Relaxed structures: AlBa on amorphous HfSiO4

The learned potential PET-MAD made the oxide and the electrode by melting and quenching. DFT then relaxed the atoms toward forces of 0.1 eV/Å.

A periodic stack of oxide and electrode (Al15Ba15Hf19O76Si19), relaxed in r2SCAN:
144
Lattice="10.5 0 0 0 10.5 0 0 0 25.1133" pbc="T T T"
O 7.996 3.682 0.091
Hf 5.957 3.179 0.199
O 8.99 8.347 0.164
O 9.312 0.631 0.365
O 6.207 1.12 0.383
O 5.37 6.591 0.477
O 3.865 10.439 0.562
O 6.042 9.057 0.769
O 1.661 8.576 0.95
O 4.056 4.338 0.994
Hf 2.049 0.239 1.22
Si 5.353 10.471 1.181
O 0.126 3.862 1.407
O 2.064 6.224 1.393
O 9.024 6.171 1.353
Si 5.598 7.721 1.598
Hf 2.055 3.921 1.668
O 2.428 1.999 1.935
Si 9.246 0.704 1.988
O 6.545 3.912 2.185
Hf 8.869 4.089 2.192
O 4.247 8.037 2.432
O 0.288 0.347 2.509
O 8.762 2.121 2.545
Hf 8.632 7.993 2.527
O 8.386 9.921 2.462
O 6.819 7.342 2.557
O 5.333 0.163 2.77
Hf 2.249 7.602 2.84
O 2.504 9.703 3.161
O 0.248 7.858 3.415
Si 5.775 4.137 3.637
O 1.941 4.31 3.602
O 4.841 5.517 3.599
O 9.4 5.028 3.972
O 4.955 2.841 4.159
Hf 4.449 9.726 4.235
Hf 1.222 0.307 4.393
O 2.956 7.031 4.649
O 8.574 8.191 4.606
O 0.776 2.145 4.706
O 6.887 4.483 4.752
Si 4.528 6.548 4.832
O 5.289 8.005 4.944
Si 10.147 8.084 4.948
Si 1.582 3.525 4.966
O 3.011 0.406 5.305
Si 9.764 5.266 5.536
O 5.498 0.198 5.613
O 0.315 9.437 5.566
Hf 4.481 1.975 5.916
O 2.891 3.269 5.87
O 0.604 4.417 5.933
O 10.376 6.796 5.876
O 4.914 5.771 6.217
Hf 6.608 4.686 6.714
O 8.623 5.061 6.675
Ba 6.949 8.896 6.772
O 5.921 2.888 6.982
Ba 2.73 5.147 7.722
Ba 1.979 9.73 8.192
Al 2.99 2.132 9.225
Ba 6.22 2.09 9.639
Ba 9.294 5.429 9.618
Al 5.991 5.596 9.635
Al 0.351 2.278 9.659
Al 4.106 7.43 10.116
Al 6.763 8.229 10.217
Al 1.87 0.712 11.22
Ba 8.828 0.195 11.615
Ba 3.389 4.139 12.042
Al 5.704 6.782 12.202
Al 7.145 4.519 12.341
Al 0.261 2.72 12.515
Ba 1.566 7.898 12.595
Ba 4.683 9.931 12.588
Al 9.782 5.133 13.055
Al 6.258 2.21 13.498
Al 1.926 1.148 13.824
Al 8.63 2.967 14.274
Ba 8.341 7.841 14.461
Al 10.017 0.751 14.804
Al 4.074 1.992 15.046
Ba 5.611 4.949 15.737
Ba 0.993 3.757 15.957
Ba 2.193 9.861 16.666
Ba 7.221 1.054 16.872
Si 3.91 2.178 17.513
O 4.647 3.583 18.127
O 2.384 1.984 18.244
O 4.843 1.202 18.809
O 3.397 9.057 19.017
O 7.353 2.749 19.403
O 1.78 6.839 19.56
O 4.391 6.642 19.824
Si 3.17 7.704 19.827
Hf 5.403 2.945 19.879
Hf 1.621 2.15 20.13
O 1.502 4.174 20.146
Ba 10.308 9.033 20.111
O 10.167 1.752 20.213
Hf 4.231 0.033 20.455
Si 1.268 5.667 20.642
O 5.775 9.212 20.65
O 8.149 10.364 20.636
O 2.029 0.141 20.714
Hf 8.327 1.899 20.892
O 3.65 2.203 20.905
O 6.692 5.742 20.863
O 10.217 6.013 20.942
Si 5.135 5.962 21.109
O 4.593 4.419 21.223
O 8.174 7.883 21.336
Si 7.221 9.202 21.344
O 6.112 1.561 21.364
O 2.89 8.248 21.379
Hf 8.425 5.87 21.817
O 2.188 5.863 22.014
O 8.298 3.726 22.199
O 1.659 2.171 22.38
O 4.659 6.817 22.417
O 4.095 0.028 22.549
Hf 3.513 3.367 22.733
Si 3.058 7.136 22.673
Hf 2.049 10.219 22.707
O 10.49 9.775 22.796
O 7.092 9.583 22.973
O 8.246 1.307 23.053
Hf 5.964 0.938 23.236
Si 8.281 2.92 23.724
O 8.481 6.201 23.735
O 2.27 8.259 23.655
O 4.514 2.214 23.906
Si 1.003 2.44 23.882
O 9.988 2.862 23.878
O 5.064 4.614 23.881
Hf 8.948 9.968 23.961
O 3.078 6.299 24.324
O 2.073 3.558 24.384
O 1.41 0.918 24.479
O 0.395 6.657 24.539
Si 4.359 5.503 25.025
Si 9.335 6.763 24.978
Si 1.798 7.24 25.106

A periodic stack of oxide and electrode (Al15Ba15Hf19O76Si19), relaxed in r2SCAN:
144
Lattice="10.5 0 0 0 10.5 0 0 0 25.4472" pbc="T T T"
O 1.551 2.763 0.088
O 3.673 9.414 0.187
Si 8.724 8.45 0.334
O 5.54 7.357 0.518
Hf 7.339 3.744 0.642
O 8.295 10.011 0.588
O 1.246 10.48 0.711
Hf 10.486 4.154 0.889
O 3.89 1.163 1.026
O 2.534 7.369 1.323
O 7.006 1.738 1.475
Hf 1.919 1.528 1.635
O 8.346 7.627 1.664
Si 7.425 0.172 1.765
Hf 4.555 8.456 1.775
O 8.567 4.76 1.908
O 0.349 5.943 2.088
O 5.959 10.018 2.144
O 5.718 3.861 2.346
O 0.273 2.707 2.358
Hf 5.079 1.927 2.52
Si 1.511 6.984 2.527
O 0.785 8.422 2.939
O 8.404 0.167 3.104
O 3.183 2.385 3.112
Hf 8.931 6.405 3.081
O 3.267 9.246 3.249
O 4.699 7.025 3.281
O 1.27 0.516 3.457
Si 1.734 9.5 3.765
O 2.147 6.457 3.913
Hf 5.448 5.154 3.983
O 7.213 6.228 4.07
Hf 10.277 1.915 4.172
O 5.234 1.496 4.434
O 8.804 8.235 4.358
Si 8.662 9.846 4.504
O 8.529 2.665 4.654
O 3.643 4.492 4.691
O 9.928 5.47 4.786
Hf 3.658 7.715 5.001
O 9.874 0.139 5.209
Hf 3.182 2.572 5.242
O 1.152 2.954 5.156
O 1.947 9.048 5.302
O 6.254 3.949 5.407
O 7.359 9.843 5.489
Hf 1.66 5.153 5.565
Hf 6.913 7.759 5.555
O 5.042 9.057 5.595
O 5.282 6.539 5.72
Si 7.546 3.103 5.874
Hf 5.574 0.445 6.105
Si 9.289 5.478 6.315
O 2.664 6.633 6.468
O 8.374 6.787 6.641
O 3.891 1.397 6.723
O 7.049 1.816 6.74
O 8.492 4.127 6.78
O 0.214 5.558 7.131
Ba 0.47 8.322 7.205
Ba 4.559 5.246 7.8
Ba 8.152 0.502 8.951
Ba 3.481 1.297 9.522
Ba 10.496 5.014 9.838
Al 3.124 4.497 11.256
Al 9.481 8.418 11.259
Al 8.93 2.356 11.55
Ba 2.624 8.171 11.527
Al 6.701 8.955 11.514
Al 0.358 0.296 11.66
Al 6.334 1.391 11.669
Ba 6.53 5.243 11.887
Al 1.244 2.836 12.071
Al 4.257 2.72 12.924
Al 8.472 0.089 13.028
Al 10.122 6.561 13.039
Al 9.514 4.089 13.283
Al 2.318 0.964 13.604
Al 8.038 8.109 13.763
Al 7.45 2.482 14.082
Al 10.299 1.769 14.289
Ba 5.21 10.072 14.458
Ba 2.065 4.641 14.874
Ba 0.707 8.943 14.897
Ba 8.346 5.592 15.994
Ba 8.201 10.498 16.598
Ba 5.215 3.274 17.11
Ba 1.822 1.212 17.75
O 2.766 3.863 17.759
O 0.325 4.477 18.285
O 8.684 5.986 18.826
O 8.438 3.406 18.894
Ba 4.08 8.205 18.907
Si 1.832 4.284 18.979
O 8.447 8.998 19.012
Si 9.481 4.62 19.184
O 6.129 10.135 19.383
O 6.069 2.454 19.511
O 2.248 5.625 19.81
O 8.321 1.037 19.884
Si 7.648 10.076 19.941
Si 7.606 2.513 19.994
O 1.664 3.021 20.032
Hf 7.942 7.362 20.088
Hf 4.813 0.922 20.269
O 9.967 4.566 20.703
O 6.029 6.965 20.656
O 2.221 8.008 20.858
Si 2.258 6.449 21.249
O 7.643 9.252 21.359
O 1.326 0.847 21.54
O 3.639 2.192 21.515
Si 1.985 2.316 21.493
O 7.823 3.08 21.473
O 9.152 6.908 21.506
O 4.496 9.448 21.551
O 3.764 6.1 21.859
Si 9.932 5.569 21.978
Si 5.372 6.273 21.988
Hf 2.51 9.788 21.995
O 5.987 1.002 22.075
O 6.196 4.907 22.23
O 1.01 5.96 22.187
Hf 6.089 9.599 22.705
O 1.465 3.195 22.764
Si 7.484 4.011 22.758
O 8.885 4.844 23.021
O 5.73 7.255 23.276
Hf 4.88 2.336 23.367
O 3.469 0.516 23.544
O 1.838 8.719 23.46
O 6.784 3.092 23.925
O 3.601 3.709 24.106
Si 1.986 3.723 24.241
O 7.761 7.925 24.55
O 5.79 10.039 24.559
O 1.091 4.967 24.796
Si 6.49 6.926 24.771
Si 4.371 0.367 24.974
O 6.896 5.401 25.014
O 9.075 3.255 25.383
O 10.245 8.213 25.396
Hf 1.651 8.757 25.379
